Relaxed point defects in GeSi7 (I213)

Each is one defect in a periodic cell, named by the atoms that it adds and removes. Nearby atoms may have rearranged, and its site needn't be the most stable one. Unless it was free, the lattice is the bulk crystal's, which may come from another functional.

One interstitial Si atom (Ge16Si113, charge +2), relaxed in r2SCAN:
129
Lattice="-10.9372 -10.9372 0 -10.9372 0 -10.9372 0 -10.9372 -10.9372" pbc="T T T"
Ge -20.594 -20.508 -20.502
Si -17.769 -17.708 -20.496
Si -15.048 -15.018 -20.501
Si -12.328 -12.312 -20.515
Si -16.354 -19.09 -19.095
Si -13.705 -16.391 -19.148
Si -8.203 -10.984 -19.087
Si -10.964 -8.174 -19.057
Si -17.767 -15.041 -17.784
Ge -12.308 -15.04 -17.764
Si -15.039 -12.293 -17.787
Si -12.328 -9.574 -17.759
Si -17.756 -20.497 -17.721
Si -20.502 -17.764 -17.748
Si -14.987 -17.724 -17.721
Ge -9.634 -12.369 -17.72
Si -16.436 -16.414 -16.415
Si -19.147 -13.722 -16.408
Si -13.674 -13.617 -16.408
Si -10.971 -10.899 -16.371
Si -8.217 -8.193 -16.383
Si -10.921 -5.482 -16.374
Ge -17.764 -12.314 -15.053
Si -15.023 -9.574 -15.066
Si -15.025 -20.5 -15.043
Si -17.777 -17.77 -15.041
Si -12.291 -17.776 -15.042
Si -20.504 -15.051 -15.026
Si -9.573 -15.054 -15.032
Ge -15.027 -15.04 -15.044
Si -12.302 -12.298 -15.034
Ge -6.839 -12.311 -15.027
Si -9.585 -9.561 -15.027
Si -12.293 -6.845 -15.037
Si -16.407 -19.142 -13.712
Si -13.622 -16.409 -13.669
Si -10.93 -13.667 -13.679
Si -13.66 -10.923 -13.687
Si -8.25 -10.934 -13.667
Si -2.745 -10.942 -13.668
Si -10.938 -8.194 -13.66
Si -13.616 -5.461 -13.674
Si -8.201 -5.468 -13.666
Si -16.413 -13.688 -13.639
Si -5.462 -13.672 -13.618
Si -9.619 -17.716 -12.376
Si -14.969 -12.362 -12.358
Ge -17.776 -9.569 -12.393
Si -12.318 -20.512 -12.321
Ge -15.037 -17.773 -12.307
Si -17.776 -15.045 -12.296
Si -12.285 -15.031 -12.318
Si -6.848 -15.031 -12.295
Si -20.525 -12.323 -12.311
Si -9.579 -12.313 -12.307
Si -4.094 -12.304 -12.289
Si -12.295 -9.585 -12.317
Ge -6.841 -9.569 -12.302
Ge -15.026 -6.824 -12.308
Si -9.567 -6.826 -12.312
Si -12.289 -4.09 -12.306
Si -8.253 -19.044 -10.979
Si -16.323 -11.014 -10.972
Si -10.952 -10.956 -10.957
Si -13.648 -8.231 -10.95
Si -10.914 -5.446 -10.961
Si -8.217 -2.745 -10.95
Si -10.926 -16.377 -10.943
Si -5.471 -16.363 -10.928
Si -13.654 -13.695 -10.924
Si -8.2 -13.659 -10.937
Si -5.45 -10.957 -10.915
Si -2.74 -8.252 -10.935
Si -8.203 -8.153 -10.934
Si -5.489 -5.45 -10.915
Si -13.673 -2.743 -10.941
Ge -12.317 -17.771 -9.575
Si -15.051 -15.033 -9.575
Si -9.559 -15.029 -9.59
Si -17.761 -12.362 -9.568
Si -12.304 -12.309 -9.589
Si -6.825 -12.312 -9.573
Si -17.767 -9.571 -9.594
Si -14.979 -9.58 -9.557
Ge -9.566 -9.569 -9.573
Si -4.104 -9.583 -9.563
Ge -12.29 -6.834 -9.565
Si -6.837 -6.822 -9.564
Si -9.56 -4.108 -9.58
Si -10.953 -2.752 -8.259
Si -8.226 -16.389 -8.181
Si -10.936 -13.674 -8.243
Si -5.471 -13.664 -8.197
Si -13.644 -10.956 -8.18
Si -8.151 -10.936 -8.205
Si -2.735 -10.936 -8.203
Si -10.928 -8.204 -8.155
Si -5.47 -8.201 -8.213
Si -8.209 -5.473 -8.203
Si -2.786 -5.464 -8.194
Si -5.452 -2.747 -8.174
Ge -12.308 -15.038 -6.834
Si -15.03 -12.299 -6.836
Ge -9.565 -12.302 -6.843
Si -12.302 -9.563 -6.824
Si -6.82 -9.561 -6.845
Si -9.557 -6.839 -6.826
Si -4.118 -6.847 -6.842
Si -6.841 -4.121 -6.848
Si -13.667 -13.626 -5.457
Si -16.367 -10.934 -5.465
Si -5.449 -10.915 -5.495
Si -13.655 -8.207 -5.454
Si -8.198 -8.214 -5.475
Si -2.735 -8.185 -5.468
Si -10.911 -5.493 -5.451
Si -5.482 -5.485 -5.49
Si -8.189 -2.797 -5.455
Si -10.957 -10.922 -5.449
Si -12.305 -12.287 -4.091
Si -9.586 -9.553 -4.115
Si -6.851 -6.833 -4.129
Ge -4.102 -4.1 -4.1
Si -8.278 -10.964 -2.765
Si -5.438 -8.172 -2.81
Si -10.942 -13.673 -2.744
Si -10.952 -8.214 -2.742
Si -8.184 -5.457 -2.746
Si -0.053 -0.047 -0.045
